Relaxed structures: In0.5Al0.1875Ga0.3125P/Al0.8125Ga0.1875As0.1875P0.75Sb0.0625 on GaAs(001)

Each layer is strained to the substrate's lattice, and an alloy is one quasirandom cell.

Bulk Al0.8125Ga0.1875As0.1875P0.75Sb0.0625, strained in its (001) plane (13 Al, 3 As, 3 Ga, 12 P and 1 Sb atoms), relaxed in r2SCAN+rVV10:
32
Lattice="7.9917 0 0 0 7.9917 0 0 0 10.8502" pbc="T T T"
Al 3.854 3.946 0.588
Al 0.143 3.952 0.596
Al 0.009 0.046 0.711
Ga 3.991 0.052 0.701
P 2.006 0.021 2.047
P 5.988 0.027 2.045
Sb 5.987 3.976 2.044
P 2.006 3.975 2.059
Al 2.005 1.984 3.415
Al 2.042 6.007 3.361
Al 5.991 1.862 3.534
Ga 5.947 6.122 3.464
P 0.027 1.974 4.785
P 3.974 1.975 4.788
As 0.023 6.016 4.785
P 3.974 6.019 4.786
Ga 3.973 0.007 6.13
Al 7.99 3.948 6.129
Al 3.998 3.989 6.097
Al 0.015 0.047 6.16
P 2.006 3.976 7.444
P 5.986 3.974 7.447
P 2.001 0.02 7.45
P 5.984 0.02 7.454
Al 1.997 6.015 8.711
Al 5.994 5.993 8.742
Al 2.005 1.975 8.788
Al 5.986 1.998 8.818
P 0.021 1.972 10.13
P 3.974 1.974 10.127
As 0.021 6.021 10.136
As 3.975 6.018 10.132

A superlattice of the two layers (23 Al, 4 As, 11 Ga, 14 In, 42 P and 2 Sb atoms), relaxed in r2SCAN:
96
Lattice="7.9917 0 0 0 7.9917 0 0 0 33.2879" pbc="T T T"
Ga 4.009 4.019 0.626
In 7.963 3.981 0.696
In 3.972 7.971 0.729
In 0.011 0.013 0.778
P 2.117 4 2.035
P 5.859 4.087 2.115
P 2.006 0.011 2.261
P 5.974 7.9 2.267
In 5.941 2.042 3.626
Al 5.951 5.951 3.591
In 2.054 2.073 3.661
In 2.037 5.933 3.652
P 7.868 5.874 4.973
P 7.984 2.115 5.095
P 4.118 5.986 5.096
P 4.008 2.005 5.234
Ga 7.947 4.031 6.436
In 7.955 7.957 6.434
Ga 4.03 4.032 6.459
Ga 4.033 7.956 6.461
P 1.992 4.11 7.694
P 5.991 4.008 7.803
P 2.103 7.886 7.804
P 5.886 0.006 7.914
In 2.032 2.04 9.159
Ga 5.953 2.049 9.154
Al 2.034 5.959 9.15
Al 5.962 5.964 9.153
P 7.988 5.984 10.369
P 7.873 2.01 10.492
P 4.006 5.87 10.501
P 4.112 2.12 10.619
In 4.061 7.956 11.944
In 7.92 7.952 11.936
Ga 4.041 4.035 12.004
In 7.953 4.038 11.975
P 1.991 0 13.334
P 2.093 4.003 13.335
P 5.905 4.122 13.481
P 5.994 7.876 13.559
In 2.012 1.98 14.839
In 5.986 2.022 14.911
In 2.017 6.019 14.854
Al 5.978 5.982 14.954
P 7.934 6.004 16.321
P 0.035 1.985 16.403
P 3.966 1.973 16.412
P 4.056 6.021 16.352
Al 0.135 4.016 17.612
Al 3.866 4.007 17.606
Al 0.001 7.973 17.701
Ga 4.002 7.987 17.726
P 2 7.977 19.033
P 5.999 0.002 19.052
P 2.007 4.006 19.051
Sb 5.99 3.983 19.058
Al 2.004 1.981 20.366
Al 2.043 6.005 20.372
Al 5.996 1.851 20.511
Ga 5.95 6.119 20.474
P 0.035 1.969 21.744
P 3.97 1.97 21.743
As 0.026 6.012 21.778
P 3.975 6.015 21.777
Al 0.018 0.049 23.121
Ga 3.971 0.01 23.09
Al 0.002 3.937 23.09
Al 3.998 3.978 23.06
P 2.001 0.019 24.399
P 5.986 0.021 24.4
P 2.006 3.969 24.394
P 5.99 3.967 24.396
Al 1.996 6.013 25.646
Al 2.003 1.97 25.723
Al 5.999 5.993 25.676
Al 5.99 1.992 25.753
P 3.975 1.971 27.036
As 3.977 6.016 27.048
P 0.024 1.961 27.055
As 0.024 6.027 27.068
Al 0.15 3.945 28.347
Al 3.856 3.938 28.335
Ga 3.989 0.056 28.449
Al 0.013 0.048 28.496
P 2.028 0.029 29.813
P 5.968 0.035 29.8
P 2.011 3.96 29.794
Sb 5.991 3.965 29.772
Al 2.06 5.988 31.077
Al 2.02 1.997 31.18
Ga 5.926 6.112 31.175
Al 5.974 1.872 31.281
As 0.023 6.03 32.42
P 0.014 1.959 32.478
P 3.97 5.939 32.501
P 3.983 2.056 32.561
